Relaxed point defects in CrAl3MoSi (P2/c)

Each is one defect in a periodic cell, named by the atoms that it adds and removes. Nearby atoms may have rearranged, and its site needn't be the most stable one. Unless it was free, the lattice is the bulk crystal's, which may come from another functional.

One Mo vacancy (Al24Cr8Mo7Si8), relaxed in r2SCAN:
47
Lattice="2.3507 8.2114 4.3745 -2.3507 8.2114 -4.3745 -9.616 0 0.0616" pbc="T T T"
Al -7.772 6.514 -3.253
Al -2.966 6.514 -3.262
Al -5.369 7.905 -3.258
Cr -2.968 9.287 -3.283
Al -10.177 7.931 -3.227
Cr -7.77 9.287 -3.232
Mo -6.577 3.051 -1.06
Mo -1.747 3.057 -1.07
Al -4.178 4.398 -1.092
Si -6.584 5.701 -1.086
Si -1.751 5.716 -1.08
Cr -4.226 7.105 -1.054
Cr -9.02 7.157 -1.073
Al -1.787 8.534 -1.09
Al -4.209 9.894 -1.067
Mo -6.64 11.268 -1.071
Mo -1.81 11.262 -1.081
Al -9.097 12.689 -1.118
Si -6.636 13.927 -1.061
Si -1.804 13.912 -1.055
Al -8.906 4.478 -0.961
Al -6.622 8.502 -1.044
Al -9.023 9.948 -1.048
Al -4.209 12.61 -1.049
Si -7.826 2.448 1.148
Si -3.018 2.461 1.117
Al -5.384 3.776 1.089
Al -0.652 3.776 1.144
Mo -3.018 5.19 1.117
Al -0.629 6.552 1.076
Al -7.826 7.845 1.147
Al -3.018 7.931 1.117
Cr -5.426 9.306 1.135
Cr -0.611 9.306 1.098
Si -7.826 10.662 1.148
Si -3.018 10.711 1.117
Al -5.445 12.029 1.145
Al -0.591 12.029 1.089
Mo -7.826 13.393 1.148
Mo -3.018 13.397 1.117
Al -5.408 6.552 1.158
Cr -1.81 7.105 3.288
Al -4.25 8.534 3.323
Al 0.585 8.502 3.278
Al -6.629 9.948 3.343
Al -1.827 9.894 3.301
Cr -6.633 7.157 3.368

One Cr vacancy (Al24Cr7Mo8Si8, net moment 3.1 μB), relaxed in r2SCAN:
47
Lattice="2.3507 8.2114 4.3745 -2.3507 8.2114 -4.3745 -9.616 0 0.0616" pbc="T T T"
Al -2.965 6.577 -3.273
Al -7.773 6.534 -3.242
Al -10.136 7.876 -3.239
Al -5.41 7.876 -3.246
Cr -7.773 9.331 -3.242
Al -1.831 8.558 -1.162
Al -4.147 9.859 -1.189
Mo -1.807 3.042 -1.107
Al -4.202 4.379 -1.075
Si -6.605 5.734 -1.053
Si -1.796 5.754 -1.094
Cr -4.207 7.105 -1.061
Mo -6.568 11.23 -1.072
Mo -1.772 11.254 -1.064
Al -4.175 12.58 -1.091
Si -6.59 13.945 -1.057
Si -1.783 13.965 -1.078
Mo -6.627 3.018 -1.038
Al -9.02 4.369 -1.019
Cr -9.033 7.118 -1.043
Al -6.594 8.511 -1.046
Al -8.996 9.858 -1.022
Al -8.993 12.59 -1.035
Si -3.126 2.576 1.041
Al -0.614 3.665 1.101
Al -5.422 3.873 1.132
Mo -3.028 5.188 1.107
Al -0.614 6.468 1.101
Al -5.422 6.559 1.132
Al -2.991 7.907 1.101
Cr -5.422 9.327 1.132
Cr -0.614 9.292 1.101
Si -3.037 10.695 1.113
Al -5.422 12.049 1.132
Al -0.614 12.041 1.101
Mo -3.017 13.372 1.113
Si -7.719 2.576 1.223
Mo -7.817 5.188 1.158
Al -7.854 7.907 1.163
Si -7.808 10.695 1.151
Mo -7.827 13.372 1.151
Cr -6.638 7.105 3.325
Cr -1.812 7.118 3.307
Al -4.25 8.511 3.31
Al -1.849 9.858 3.286
Al 0.603 8.558 3.364
Al -6.697 9.859 3.453

One Al vacancy (Al23Cr8Mo8Si8), relaxed in r2SCAN:
47
Lattice="2.3507 8.2114 4.3745 -2.3507 8.2114 -4.3745 -9.616 0 0.0616" pbc="T T T"
Al -7.778 6.536 -3.256
Al -2.959 6.536 -3.258
Al -5.369 7.933 -3.257
Cr -2.987 9.305 -3.306
Al -10.177 7.929 -3.226
Cr -7.751 9.305 -3.208
Mo -1.765 2.983 -1.114
Al -4.188 4.384 -1.07
Si -6.586 5.735 -1.058
Si -1.798 5.71 -1.082
Cr -9.043 7.119 -1.053
Cr -4.197 7.118 -1.071
Al -1.826 8.529 -1.109
Al -9.043 9.906 -1.063
Al -4.201 9.879 -1.082
Mo -1.803 11.268 -1.094
Al -4.198 12.596 -1.07
Si -6.589 13.922 -1.058
Si -1.8 13.947 -1.082
Mo -6.584 3.057 -1.046
Al -8.989 4.4 -1.033
Mo -6.622 11.194 -1.026
Al -9.014 12.612 -1.046
Al -6.641 8.437 -0.934
Si -7.826 2.549 1.148
Si -3.018 2.477 1.117
Al -5.409 3.836 1.142
Al -0.628 3.836 1.093
Mo -3.018 5.171 1.117
Mo -7.826 5.264 1.148
Al -5.432 6.567 1.132
Al -0.604 6.567 1.102
Al -3.018 7.893 1.117
Cr -0.682 9.333 1.062
Si -7.826 10.69 1.148
Si -3.018 10.714 1.117
Al -5.426 12.048 1.14
Al -0.61 12.047 1.094
Mo -7.826 13.383 1.148
Mo -3.018 13.404 1.117
Cr -5.354 9.333 1.172
Al 0.605 8.437 3.169
Cr -6.61 7.119 3.349
Cr -1.839 7.118 3.306
Al -4.211 8.529 3.344
Al -1.835 9.879 3.316
Al -6.609 9.906 3.359

One Si vacancy (Al24Cr8Mo8Si7), relaxed in r2SCAN:
47
Lattice="2.3507 8.2114 4.3745 -2.3507 8.2114 -4.3745 -9.616 0 0.0616" pbc="T T T"
Al -2.968 6.512 -3.274
Al -5.369 7.856 -3.258
Cr -3.05 9.252 -3.276
Al -7.77 6.512 -3.243
Al -10.177 7.993 -3.227
Cr -7.688 9.252 -3.239
Mo -6.584 3.031 -1.129
Mo -1.776 3.047 -1.071
Al -4.201 4.383 -1.053
Si -1.8 5.73 -1.083
Cr -4.188 7.109 -1.068
Cr -9.003 7.167 -1.051
Al -1.817 8.549 -1.086
Al -4.201 9.899 -1.059
Al -9.006 9.964 -1.057
Mo -6.612 11.258 -1.07
Al -4.186 12.595 -1.088
Si -6.588 13.942 -1.059
Si -1.809 13.914 -1.092
Al -8.974 4.419 -1.037
Si -6.58 5.703 -1.05
Al -6.581 8.523 -1.043
Mo -1.804 11.243 -1.012
Al -9.03 12.631 -1.043
Si -3.019 2.472 1.117
Al -5.525 3.763 1.117
Al -0.512 3.763 1.116
Mo -7.826 5.226 1.147
Mo -3.018 5.157 1.117
Al -5.424 6.501 1.137
Al -0.612 6.5 1.096
Al -7.826 7.915 1.147
Al -3.018 7.872 1.116
Cr -5.431 9.3 1.138
Cr -0.605 9.299 1.095
Si -7.827 10.687 1.147
Si -3.019 10.68 1.117
Al -5.437 12.026 1.112
Al -0.6 12.026 1.121
Mo -7.827 13.42 1.147
Mo -3.019 13.359 1.117
Cr -1.849 7.109 3.3
Cr -6.649 7.167 3.345
Al -4.218 8.548 3.318
Al 0.544 8.523 3.275
Al -1.837 9.899 3.292
Al -6.649 9.963 3.351
